Relaxed point defects in BiTaO4 (P-1)

Each is one defect in a periodic cell, named by the atoms that it adds and removes. Nearby atoms may have rearranged, and its site needn't be the most stable one. Unless it was free, the lattice is the bulk crystal's, which may come from another functional.

One interstitial P atom (Bi12O48PTa12, charge -2, atomic moments summing to 0.7 μB), loosely relaxed in r2SCAN:
73
Lattice="-5.6038 -1.6918 7.6245 -6.0509 7.6861 -0.0129 -5.1166 -5.9762 -7.5901" pbc="T T T"
O -9.203 -0.697 -7.185
O -5.563 -5.013 -6.545
Ta -7.011 -3.483 -6.04
O -7.499 -1.546 -5.334
Ta -9.565 -1.349 -5.258
O -10.935 0.346 -5.158
Bi -10.207 2.482 -4.845
O -6.589 -4.107 -4.178
P -8.302 0.747 -4.173
O -9.891 -1.838 -3.435
O -4.17 -1.681 -3.376
Bi -12.271 -0.535 -2.999
Bi -6.627 -0.727 -2.922
O -8.573 1.869 -2.776
O -8.272 -5.68 -2.738
O -11.588 1.472 -2.539
O -5.912 1.377 -2.356
Ta -6.726 -4.622 -2.325
Ta -7.005 3.088 -2.299
O -8.162 4.655 -2.073
O -7.765 -2.951 -2.028
O -5.011 -3.719 -1.712
O -10.605 -3.788 -1.593
O -5.402 3.941 -1.632
O -13.924 -0.395 -1.453
Ta -9.484 -2.267 -1.439
Ta -3.83 -2.273 -1.437
O -2.667 -0.472 -1.375
O -8.225 -0.513 -1.287
O -10.803 -0.842 -1.115
Bi -9.337 -6.461 -0.865
O -5.185 -0.914 -0.929
Bi -9.69 1.1 -0.808
Bi -4.176 1.138 -0.807
O -7.127 -5.051 -0.397
O -7.623 2.579 -0.394
O -9.092 -2.505 0.439
O -9.51 5.107 0.406
Bi -7.025 -1.102 0.891
Bi -7.451 6.618 0.883
Bi -12.64 -1.221 1.128
O -14.266 0.838 1.146
O -11.441 0.912 1.107
O -5.977 0.919 1.114
O -8.559 0.557 1.236
O -2.906 0.557 1.372
Ta -12.802 2.294 1.441
Ta -7.314 2.359 1.493
O -11.667 3.809 1.569
O -10.894 -4.18 1.662
O -6.243 3.883 1.689
O -3.903 2.718 1.87
O -9.033 2.999 2.128
O -8.205 -4.45 2.333
Ta -10.061 4.697 2.344
Ta -9.529 -3.055 2.372
O -10.8 -1.467 2.495
O -5.219 -1.395 2.457
O -8.119 -1.637 2.83
O -8.564 5.835 2.802
Bi -10.025 0.527 2.941
Bi -4.515 0.693 2.925
O -6.926 1.793 3.441
O -12.335 1.715 3.453
O -10.408 4.235 4.176
Bi -6.765 -2.258 4.615
O -8.765 0.319 4.953
O -6.084 -0.264 5.112
Ta -7.225 1.392 5.307
O -8.207 3.094 5.538
Ta -9.917 3.849 6.139
O -11.365 5.16 6.511
O -7.687 1.002 7.279

One interstitial P atom (Bi12O48PTa12, atomic moments summing to 0.6 μB), loosely relaxed in r2SCAN:
73
Lattice="-5.6038 -1.6918 7.6245 -6.0509 7.6861 -0.0129 -5.1166 -5.9762 -7.5901" pbc="T T T"
O -9.121 -0.767 -7.187
O -5.462 -5.065 -6.529
Ta -6.904 -3.781 -6.115
O -8.594 -2.961 -5.575
O -5.776 -2.279 -5.258
Ta -9.58 -1.275 -5.263
O -10.752 0.355 -5.037
O -8.025 -0.211 -4.829
Bi -10.111 2.39 -4.636
O -6.566 -4.473 -4.208
O -9.915 -1.81 -3.422
O -4.096 -1.544 -3.357
Bi -6.597 -0.63 -3.042
Bi -12.267 -0.629 -2.936
O -8.74 1.975 -2.797
O -8.295 -5.829 -2.684
O -6.007 1.408 -2.597
O -11.569 1.374 -2.431
Ta -7.172 3.019 -2.367
Ta -6.75 -4.714 -2.326
O -7.758 -3.02 -2.174
O -8.171 4.704 -2.07
O -5.017 -3.773 -1.773
O -5.451 3.862 -1.672
Ta -3.875 -2.287 -1.495
Ta -9.38 -2.199 -1.494
O -8.257 -0.477 -1.466
O -10.687 -3.718 -1.363
O -13.835 -0.513 -1.305
O -2.623 -0.512 -1.271
O -5.276 -0.957 -1.073
O -10.826 -0.881 -1.049
Bi -9.733 1.148 -0.897
Bi -4.135 1.108 -0.882
Bi -9.296 -6.574 -0.826
O -7.214 -5.106 -0.38
O -7.611 2.539 -0.417
O -8.846 -2.392 0.361
O -9.555 5.165 0.397
P -11.284 -3.575 0.637
Bi -6.953 -1.06 0.884
Bi -12.639 -1.012 0.871
Bi -7.529 6.543 0.853
O -11.484 1.034 1.053
O -5.838 1.021 1.108
O -2.991 0.489 1.279
O -8.473 0.575 1.332
O -14.134 0.622 1.411
Ta -7.265 2.343 1.469
Ta -12.891 2.37 1.489
O -11.759 3.884 1.657
O -6.2 3.899 1.652
O -8.564 -4.57 2.091
O -8.993 3.052 2.1
Ta -10.044 4.703 2.344
Ta -9.49 -2.875 2.355
O -10.757 -1.301 2.475
O -5.177 -1.342 2.504
O -7.971 -1.8 2.764
O -8.519 5.821 2.791
Bi -10.08 0.728 2.921
Bi -4.502 0.658 2.989
O -12.475 1.838 3.421
O -6.832 1.786 3.444
O -10.355 4.252 4.192
Bi -6.707 -2.335 4.712
O -8.731 0.187 4.735
O -5.96 -0.281 5.12
Ta -7.249 1.254 5.262
O -8.234 2.952 5.54
Ta -9.948 3.682 6.134
O -11.346 5.064 6.518
O -7.826 0.603 7.091

One interstitial P atom (Bi12O48PTa12, charge +2, atomic moments summing to 0.7 μB), loosely relaxed in r2SCAN:
73
Lattice="-5.6038 -1.6918 7.6245 -6.0509 7.6861 -0.0129 -5.1166 -5.9762 -7.5901" pbc="T T T"
O -9.049 -0.803 -7.223
O -5.425 -5.037 -6.495
Ta -6.808 -3.638 -6.217
O -8.525 -2.952 -5.563
Ta -9.506 -1.249 -5.381
O -10.745 0.315 -5.116
O -8.024 -0.145 -4.815
Bi -9.989 2.32 -4.662
O -6.468 -4.17 -4.2
O -9.756 -1.814 -3.445
O -4.395 -1.701 -3.34
Bi -12.416 -0.697 -3.047
Bi -6.76 -0.576 -2.881
O -8.269 -5.722 -2.714
O -8.703 1.848 -2.714
Ta -6.62 -4.819 -2.482
O -11.608 1.287 -2.514
O -6.003 1.376 -2.455
Ta -7.234 3.009 -2.235
O -8.284 4.661 -2.067
O -10.659 -3.812 -1.724
O -7.693 -3.104 -1.72
O -5.047 -3.844 -1.631
Ta -9.646 -2.238 -1.626
O -5.502 3.859 -1.631
Ta -3.932 -2.315 -1.379
O -13.877 -0.513 -1.391
O -8.335 -0.57 -1.268
O -2.718 -0.559 -1.322
O -10.897 -1.013 -0.962
O -5.31 -0.924 -0.978
Bi -9.38 -6.615 -0.89
Bi -4.164 1.113 -0.879
Bi -9.682 1.123 -0.758
O -7.28 -5.004 -0.37
O -7.741 2.549 -0.348
P -7.478 -3.411 -0.053
O -9 -2.977 0.289
O -9.578 5.134 0.458
Bi -12.57 -1.055 0.892
Bi -7.456 6.582 0.91
Bi -6.883 -0.943 0.986
O -11.561 0.961 1.05
O -5.763 1.127 1.046
O -14.104 0.557 1.343
O -2.895 0.553 1.277
O -8.565 0.698 1.39
Ta -7.243 2.39 1.537
O -11.305 -3.819 1.636
O -6.137 3.912 1.641
Ta -12.917 2.296 1.703
O -11.515 3.601 1.859
O -8.673 -4.773 2.274
O -8.793 3.221 2.334
O -10.708 -1.341 2.409
O -5.178 -1.324 2.45
Ta -10.047 4.708 2.387
Ta -9.635 -3.054 2.482
O -8.053 -2.018 2.707
Bi -4.41 0.717 2.896
O -8.531 5.96 2.874
Bi -10.096 0.677 2.976
O -6.784 1.695 3.381
O -12.538 1.757 3.525
O -10.4 4.351 4.263
Bi -6.757 -2.374 4.73
O -8.703 0.124 4.727
O -6.014 -0.371 5.167
Ta -7.217 1.263 5.207
O -8.302 2.909 5.423
Ta -9.968 3.673 6.095
O -11.383 5.032 6.588
O -7.675 0.847 7.147

One interstitial P atom (Bi12O48PTa12, charge +4, atomic moments summing to 0.8 μB), loosely relaxed in r2SCAN:
73
Lattice="-5.6038 -1.6918 7.6245 -6.0509 7.6861 -0.0129 -5.1166 -5.9762 -7.5901" pbc="T T T"
O -9.038 -0.854 -7.216
O -5.471 -5.068 -6.522
Ta -6.904 -3.738 -6.203
O -8.601 -3.023 -5.548
Ta -9.543 -1.311 -5.231
O -10.796 0.277 -5.138
O -8.029 -0.185 -4.85
Bi -10.093 2.279 -4.673
O -6.478 -4.237 -4.224
O -4.403 -1.834 -3.435
O -9.833 -1.728 -3.397
Bi -12.289 -0.626 -3.006
Bi -6.79 -0.616 -2.906
O -8.273 -5.775 -2.757
O -8.825 1.789 -2.721
O -11.615 1.366 -2.49
Ta -6.754 -4.63 -2.377
O -6.058 1.368 -2.405
Ta -7.323 2.883 -2.24
O -7.757 -2.978 -2.036
O -8.244 4.632 -2.026
O -5.532 3.879 -1.808
O -10.643 -3.786 -1.677
O -5.031 -3.876 -1.643
Ta -3.903 -2.352 -1.527
Ta -9.479 -2.253 -1.409
O -2.724 -0.567 -1.401
O -13.817 -0.593 -1.312
O -8.286 -0.525 -1.204
O -10.907 -0.917 -1.096
O -5.321 -0.951 -1.046
Bi -9.256 -6.597 -0.882
Bi -9.941 1.136 -0.882
Bi -4.222 1.029 -0.831
O -7.242 -5.131 -0.398
O -7.755 2.446 -0.342
O -9.645 5.163 0.389
O -9.216 -2.579 0.457
Bi -6.828 -1.156 0.7
Bi -7.46 6.563 0.806
Bi -12.671 -1.042 0.86
O -5.905 0.899 0.956
O -2.977 0.521 1.211
O -11.519 0.977 1.175
O -14.159 0.52 1.28
Ta -12.924 2.284 1.423
Ta -7.236 2.33 1.521
O -6.142 3.807 1.592
O -11.439 -3.811 1.671
O -8.408 0.292 1.736
O -11.711 3.7 1.798
O -8.624 -4.713 2.109
O -8.953 3.067 2.11
Ta -9.745 -3.232 2.297
Ta -10.03 4.828 2.286
O -5.246 -1.363 2.435
O -10.413 -1.241 2.677
O -8.153 -1.856 2.849
O -8.53 5.915 2.754
P -9.03 -0.52 2.951
Bi -4.468 0.648 2.952
Bi -10.46 1.772 3.356
O -6.725 1.751 3.396
O -12.712 1.673 3.477
O -10.307 4.313 4.177
O -8.658 0.008 4.41
Bi -6.642 -2.463 4.74
O -6.009 -0.387 5.106
Ta -7.063 1.289 5.254
O -8.394 2.734 5.361
Ta -9.94 3.644 6.161
O -11.367 5.004 6.538
O -7.686 0.775 7.112

One interstitial C atom (Bi12CO48Ta12, charge +2), loosely relaxed in r2SCAN:
73
Lattice="-5.6038 -1.6918 7.6245 -6.0509 7.6861 -0.0129 -5.1166 -5.9762 -7.5901" pbc="T T T"
O -9.118 -0.852 -7.218
O -5.488 -5.151 -6.452
Ta -6.884 -3.812 -6.124
O -8.604 -3.034 -5.607
Ta -9.552 -1.352 -5.278
O -10.781 0.277 -5.043
O -8.053 -0.206 -4.879
Bi -10.078 2.274 -4.595
O -6.5 -4.174 -4.181
O -9.776 -1.78 -3.398
O -4.446 -1.679 -3.427
Bi -12.266 -0.569 -3.034
Bi -6.67 -0.535 -3.021
O -8.697 1.804 -2.764
O -8.236 -5.744 -2.726
O -11.588 1.421 -2.542
O -5.926 1.438 -2.521
Ta -7.199 2.988 -2.351
Ta -6.735 -4.605 -2.306
O -8.267 4.666 -2.132
O -7.692 -2.932 -1.973
O -4.986 -3.855 -1.661
O -5.532 3.905 -1.716
O -10.561 -3.743 -1.596
Ta -3.893 -2.314 -1.482
Ta -9.42 -2.164 -1.451
O -13.859 -0.562 -1.407
O -2.677 -0.611 -1.239
O -8.218 -0.464 -1.244
O -10.835 -0.843 -1.122
O -5.33 -0.923 -0.999
Bi -9.805 1.195 -0.871
Bi -9.2 -6.588 -0.842
Bi -4.186 1.009 -0.673
O -7.229 -5.13 -0.385
O -7.658 2.6 -0.395
O -9.637 5.119 0.4
O -9.175 -2.416 0.482
Bi -7.013 -0.994 0.699
Bi -12.649 -1.07 0.874
Bi -7.478 6.49 0.868
O -5.892 0.942 0.998
O -11.564 0.952 1.018
O -2.987 0.471 1.272
O -8.552 0.629 1.286
O -14.138 0.554 1.378
Ta -7.313 2.334 1.473
Ta -12.967 2.354 1.497
O -11.377 -3.911 1.608
O -11.74 3.762 1.701
O -6.184 3.833 1.701
O -8.576 -4.493 2.106
O -8.954 3.095 2.154
Ta -9.847 -3.034 2.268
Ta -10.09 4.722 2.34
O -10.933 -1.347 2.443
O -5.282 -1.398 2.494
Bi -10.226 0.869 2.844
O -8.584 5.879 2.798
O -8.264 -1.701 3.071
Bi -4.537 0.559 3.052
O -6.825 1.643 3.442
O -12.646 1.749 3.415
C -8.726 -0.643 3.631
O -10.399 4.269 4.205
Bi -6.568 -2.407 4.833
O -8.262 -0.296 4.774
O -5.771 -0.325 5.136
Ta -6.976 1.337 5.359
O -8.292 2.758 5.482
Ta -9.923 3.633 6.119
O -11.349 5.014 6.6
O -7.61 0.712 7.15

One interstitial C atom (Bi12CO48Ta12, charge +4), loosely relaxed in r2SCAN:
73
Lattice="-5.6038 -1.6918 7.6245 -6.0509 7.6861 -0.0129 -5.1166 -5.9762 -7.5901" pbc="T T T"
O -8.984 -0.813 -7.221
O -5.461 -5.081 -6.496
Ta -6.902 -3.773 -6.23
O -8.602 -3.031 -5.574
Ta -9.527 -1.342 -5.232
O -10.771 0.297 -5.091
O -8.002 -0.21 -4.865
Bi -10.101 2.289 -4.593
O -6.513 -4.202 -4.205
O -4.45 -1.81 -3.444
O -9.771 -1.741 -3.375
Bi -12.263 -0.59 -3.024
Bi -6.777 -0.652 -2.865
O -8.752 1.813 -2.769
O -8.291 -5.742 -2.717
O -11.596 1.411 -2.552
Ta -6.756 -4.611 -2.365
O -6.058 1.342 -2.354
Ta -7.223 2.936 -2.342
O -8.267 4.64 -2.097
O -7.746 -2.954 -1.951
O -5.022 -3.863 -1.652
O -5.525 3.864 -1.7
O -10.603 -3.776 -1.619
Ta -3.903 -2.338 -1.476
Ta -9.478 -2.206 -1.388
O -2.754 -0.573 -1.43
O -13.799 -0.587 -1.324
O -8.267 -0.487 -1.186
O -10.873 -0.863 -1.125
O -5.359 -0.961 -0.997
Bi -9.246 -6.621 -0.855
Bi -9.852 1.196 -0.894
Bi -4.264 1.025 -0.79
O -7.189 -5.166 -0.382
O -7.714 2.585 -0.39
O -9.614 5.166 0.411
O -9.243 -2.422 0.544
Bi -12.8 -1.114 0.795
Bi -7.04 -0.952 0.796
Bi -7.421 6.522 0.886
O -5.86 0.979 0.962
O -2.96 0.506 1.22
O -11.421 1.012 1.152
O -14.114 0.541 1.332
Ta -12.892 2.304 1.438
Ta -7.262 2.367 1.439
O -8.485 0.664 1.483
O -6.134 3.873 1.638
O -11.415 -3.828 1.654
O -11.697 3.732 1.772
O -8.586 -4.65 2.107
O -8.936 3.156 2.128
Ta -9.757 -3.237 2.297
Ta -10.082 4.856 2.32
O -5.26 -1.333 2.478
O -8.552 5.945 2.792
Bi -10.162 1.435 2.909
O -10.181 -1.116 2.987
Bi -4.444 0.663 2.952
O -8.136 -1.848 3.06
O -12.553 1.727 3.442
O -6.725 1.722 3.412
C -8.994 -0.988 3.495
O -10.305 4.254 4.194
O -8.722 -0.083 4.356
Bi -6.591 -2.55 4.831
O -6.022 -0.415 5.169
Ta -6.975 1.292 5.259
O -8.35 2.688 5.391
Ta -9.913 3.584 6.089
O -11.324 4.983 6.589
O -7.672 0.765 7.111

One interstitial C atom (Bi12CO48Ta12, charge -2), loosely relaxed in r2SCAN:
73
Lattice="-5.6038 -1.6918 7.6245 -6.0509 7.6861 -0.0129 -5.1166 -5.9762 -7.5901" pbc="T T T"
O -9.132 -0.794 -7.171
O -5.444 -5.007 -6.476
Ta -6.833 -3.644 -6.118
O -8.534 -2.894 -5.513
Ta -9.647 -1.29 -5.231
O -10.811 0.364 -5.063
O -8.088 -0.159 -4.763
Bi -10.089 2.394 -4.643
O -6.483 -4.207 -4.148
O -9.934 -1.799 -3.412
O -4.3 -1.753 -3.393
Bi -12.365 -0.599 -2.96
Bi -6.739 -0.63 -2.937
O -8.746 1.971 -2.752
O -8.289 -5.729 -2.683
O -11.616 1.398 -2.464
O -6.038 1.372 -2.437
Ta -6.745 -4.655 -2.281
Ta -7.2 3.019 -2.32
O -8.201 4.706 -2.076
O -7.753 -2.969 -2.006
O -5.474 3.875 -1.659
O -10.62 -3.786 -1.611
O -5.021 -3.774 -1.643
Ta -3.875 -2.269 -1.453
O -8.375 -0.481 -1.452
Ta -9.506 -2.266 -1.428
O -2.702 -0.506 -1.366
O -13.877 -0.486 -1.321
O -10.907 -0.927 -1.045
O -5.288 -0.931 -1.025
Bi -9.31 -6.549 -0.831
Bi -9.773 1.119 -0.826
Bi -4.176 1.113 -0.85
O -7.216 -5.182 -0.365
O -7.693 2.578 -0.386
O -9.118 -2.511 0.448
O -9.548 5.247 0.435
Bi -7.558 6.575 0.95
Bi -6.829 -1.427 0.973
Bi -12.616 -1.156 0.959
O -11.551 0.773 1.111
O -5.757 1.125 1.089
O -11.121 3.249 1.192
O -2.939 0.578 1.301
O -14.128 0.524 1.399
O -8.603 0.716 1.352
Ta -12.886 2.274 1.506
Ta -7.292 2.289 1.484
O -6.167 3.881 1.641
O -11.33 -3.812 1.703
C -6.043 -3.48 1.738
O -8.672 -4.724 2.125
O -8.755 3.236 2.345
Ta -9.584 -3.033 2.378
Ta -10.101 4.665 2.369
O -10.807 -1.379 2.56
O -5.225 -1.207 2.608
O -8.092 -1.874 2.824
O -8.619 5.966 2.838
Bi -10.105 0.652 2.941
Bi -4.499 0.768 2.962
O -6.813 1.701 3.435
O -12.47 1.769 3.448
O -10.381 4.285 4.237
Bi -6.661 -2.326 4.648
O -8.739 0.249 4.833
O -6.017 -0.308 5.221
Ta -7.208 1.316 5.278
O -8.236 2.996 5.536
Ta -9.963 3.699 6.174
O -11.347 5.066 6.566
O -7.688 0.875 7.228

One interstitial C atom (Bi12CO48Ta12, charge -1, atomic moments summing to 0.7 μB), loosely relaxed in r2SCAN:
73
Lattice="-5.6038 -1.6918 7.6245 -6.0509 7.6861 -0.0129 -5.1166 -5.9762 -7.5901" pbc="T T T"
O -9.135 -0.803 -7.186
O -5.449 -5.02 -6.496
Ta -6.829 -3.634 -6.126
O -8.517 -2.895 -5.501
Ta -9.62 -1.274 -5.225
O -10.816 0.344 -5.088
O -8.071 -0.152 -4.78
Bi -10.108 2.383 -4.647
O -6.442 -4.214 -4.154
O -9.909 -1.769 -3.405
O -4.287 -1.745 -3.387
Bi -12.329 -0.614 -2.939
Bi -6.72 -0.623 -2.934
O -8.279 -5.731 -2.703
O -8.746 1.966 -2.744
O -11.595 1.394 -2.462
O -6.027 1.393 -2.472
Ta -6.735 -4.656 -2.3
Ta -7.202 3.036 -2.325
O -7.756 -2.987 -2.029
O -8.21 4.717 -2.042
O -5.481 3.876 -1.664
O -10.615 -3.781 -1.616
O -5.026 -3.778 -1.621
Ta -3.898 -2.268 -1.45
Ta -9.484 -2.273 -1.421
O -13.899 -0.494 -1.357
O -8.335 -0.484 -1.404
O -2.701 -0.488 -1.329
O -10.895 -0.925 -1.055
O -5.295 -0.905 -1.037
Bi -9.322 -6.551 -0.855
Bi -9.761 1.116 -0.854
Bi -4.184 1.136 -0.851
O -7.201 -5.182 -0.37
O -7.681 2.56 -0.384
O -9.592 5.253 0.44
O -9.115 -2.513 0.451
Bi -7.543 6.602 0.923
Bi -12.582 -1.187 0.953
Bi -6.869 -1.211 1.036
O -11.557 0.758 1.12
O -5.819 1.014 1.099
O -2.938 0.586 1.318
O -11.175 3.264 1.289
O -14.138 0.501 1.382
O -8.536 0.628 1.389
Ta -12.939 2.199 1.482
Ta -7.293 2.314 1.489
O -6.121 3.823 1.64
O -11.325 -3.804 1.701
C -6.069 -3.51 1.698
O -8.711 -4.761 2.12
O -8.78 3.227 2.288
Ta -9.569 -3.042 2.371
Ta -10.071 4.731 2.376
O -10.812 -1.393 2.557
O -5.196 -1.191 2.612
O -8.103 -1.855 2.83
O -8.592 5.945 2.834
Bi -10.092 0.625 2.954
Bi -4.481 0.796 2.976
O -6.818 1.719 3.443
O -12.502 1.812 3.447
O -10.425 4.265 4.2
Bi -6.705 -2.318 4.702
O -8.734 0.238 4.842
O -6.023 -0.308 5.23
Ta -7.205 1.331 5.279
O -8.247 2.998 5.52
Ta -9.967 3.699 6.166
O -11.368 5.065 6.555
O -7.692 0.889 7.228

One interstitial C atom (Bi12CO48Ta12, charge +1, atomic moments summing to 0.7 μB), loosely relaxed in r2SCAN:
73
Lattice="-5.6038 -1.6918 7.6245 -6.0509 7.6861 -0.0129 -5.1166 -5.9762 -7.5901" pbc="T T T"
O -9.136 -0.844 -7.231
O -5.492 -5.149 -6.451
Ta -6.857 -3.783 -6.089
O -8.595 -3.023 -5.615
Ta -9.547 -1.336 -5.311
O -10.763 0.279 -5.041
O -8.038 -0.22 -4.89
Bi -10.067 2.275 -4.595
O -6.507 -4.186 -4.164
O -9.779 -1.786 -3.418
O -4.47 -1.712 -3.391
Bi -12.281 -0.57 -3.035
Bi -6.649 -0.554 -3.036
O -8.707 1.805 -2.77
O -8.25 -5.728 -2.709
O -11.615 1.413 -2.545
O -5.955 1.427 -2.498
Ta -6.731 -4.619 -2.277
Ta -7.208 2.976 -2.333
O -8.286 4.65 -2.131
O -7.685 -2.933 -1.979
O -5.53 3.903 -1.73
O -4.992 -3.868 -1.619
O -10.548 -3.769 -1.639
Ta -3.904 -2.311 -1.529
Ta -9.437 -2.198 -1.5
O -13.878 -0.54 -1.419
O -8.22 -0.486 -1.262
O -2.679 -0.632 -1.227
O -10.829 -0.859 -1.125
O -5.33 -0.919 -0.982
Bi -9.214 -6.572 -0.839
Bi -9.784 1.165 -0.837
Bi -4.167 1.002 -0.669
O -7.239 -5.128 -0.372
O -7.668 2.612 -0.392
O -9.644 5.133 0.407
O -9.184 -2.446 0.459
Bi -7.027 -0.985 0.687
Bi -7.501 6.513 0.839
Bi -12.619 -1.081 0.868
O -11.567 0.94 0.999
O -5.899 0.944 0.993
O -8.573 0.64 1.21
O -2.983 0.486 1.262
O -14.127 0.536 1.389
Ta -12.938 2.325 1.517
Ta -7.31 2.333 1.49
O -11.351 -3.913 1.672
O -11.737 3.76 1.709
O -6.178 3.826 1.684
O -8.564 -4.521 2.118
O -8.928 3.126 2.174
Ta -9.764 -3.013 2.257
Ta -10.082 4.734 2.304
O -10.935 -1.364 2.426
O -5.279 -1.389 2.51
O -8.586 5.893 2.806
Bi -10.182 0.825 2.893
O -8.332 -1.727 3.086
Bi -4.546 0.567 3.076
O -6.833 1.635 3.422
O -12.658 1.747 3.423
C -8.728 -0.595 3.663
O -10.42 4.288 4.204
Bi -6.559 -2.36 4.787
O -8.222 -0.268 4.84
O -5.737 -0.328 5.115
Ta -7.034 1.326 5.358
O -8.301 2.8 5.462
Ta -9.945 3.657 6.093
O -11.374 5.021 6.59
O -7.577 0.756 7.174

One interstitial C atom (Bi12CO48Ta12, charge +3, atomic moments summing to 0.8 μB), loosely relaxed in r2SCAN:
73
Lattice="-5.6038 -1.6918 7.6245 -6.0509 7.6861 -0.0129 -5.1166 -5.9762 -7.5901" pbc="T T T"
O -9.134 -0.813 -7.199
O -5.423 -5.069 -6.504
Ta -6.786 -3.679 -6.034
O -8.546 -3.014 -5.513
Ta -9.566 -1.358 -5.229
O -10.809 0.243 -5.106
O -8.038 -0.26 -4.861
Bi -10.154 2.251 -4.624
O -6.349 -4.242 -4.15
O -9.884 -1.792 -3.414
O -4.289 -1.658 -3.431
Bi -12.275 -0.657 -3
Bi -6.696 -0.564 -2.883
O -8.258 -5.752 -2.764
O -8.673 1.84 -2.822
O -11.542 1.357 -2.617
O -5.919 1.462 -2.483
Ta -6.712 -4.664 -2.274
Ta -7.271 2.985 -2.214
O -8.232 4.678 -2.129
O -7.703 -3.011 -2.044
O -10.586 -3.809 -1.666
O -4.962 -3.845 -1.693
O -5.516 3.892 -1.653
Ta -3.907 -2.295 -1.503
Ta -9.461 -2.278 -1.448
O -13.878 -0.519 -1.355
O -8.28 -0.514 -1.347
O -2.677 -0.528 -1.286
O -10.865 -0.948 -1.081
O -5.305 -0.946 -1.06
Bi -9.814 1.118 -0.989
Bi -9.278 -6.541 -0.853
Bi -4.105 1.091 -0.789
O -13.06 2.371 -0.384
O -7.745 2.481 -0.383
O -9.079 -2.641 0.387
O -9.601 5.141 0.383
Bi -12.803 -1.253 0.798
Bi -6.945 -1.28 0.884
Bi -7.513 6.572 0.855
O -6.191 0.785 1.14
O -11.248 0.762 1.198
O -9.003 0.27 1.268
O -14.023 0.492 1.362
O -2.91 0.498 1.411
Ta -12.878 2.233 1.577
Ta -7.33 2.29 1.559
O -11.783 3.782 1.644
O -6.169 3.709 1.654
O -11.311 -3.804 1.759
C -10.23 0.031 1.766
O -8.492 -4.673 2.097
O -10.599 -1.194 2.126
O -9.105 2.945 2.069
Ta -9.534 -3.04 2.324
Ta -10.068 4.682 2.276
O -5.213 -1.407 2.483
O -8.026 -1.927 2.76
O -8.544 5.743 2.775
Bi -4.487 0.602 3.021
O -7.112 1.725 3.462
O -12.404 1.75 3.461
Bi -10.078 1.432 3.779
O -10.401 4.15 4.154
Bi -6.741 -2.301 4.671
O -8.714 0.139 4.982
O -5.959 -0.298 5.097
Ta -7.146 1.311 5.395
O -8.299 2.919 5.567
Ta -10.004 3.754 6.14
O -11.359 5.114 6.531
O -7.616 0.814 7.268
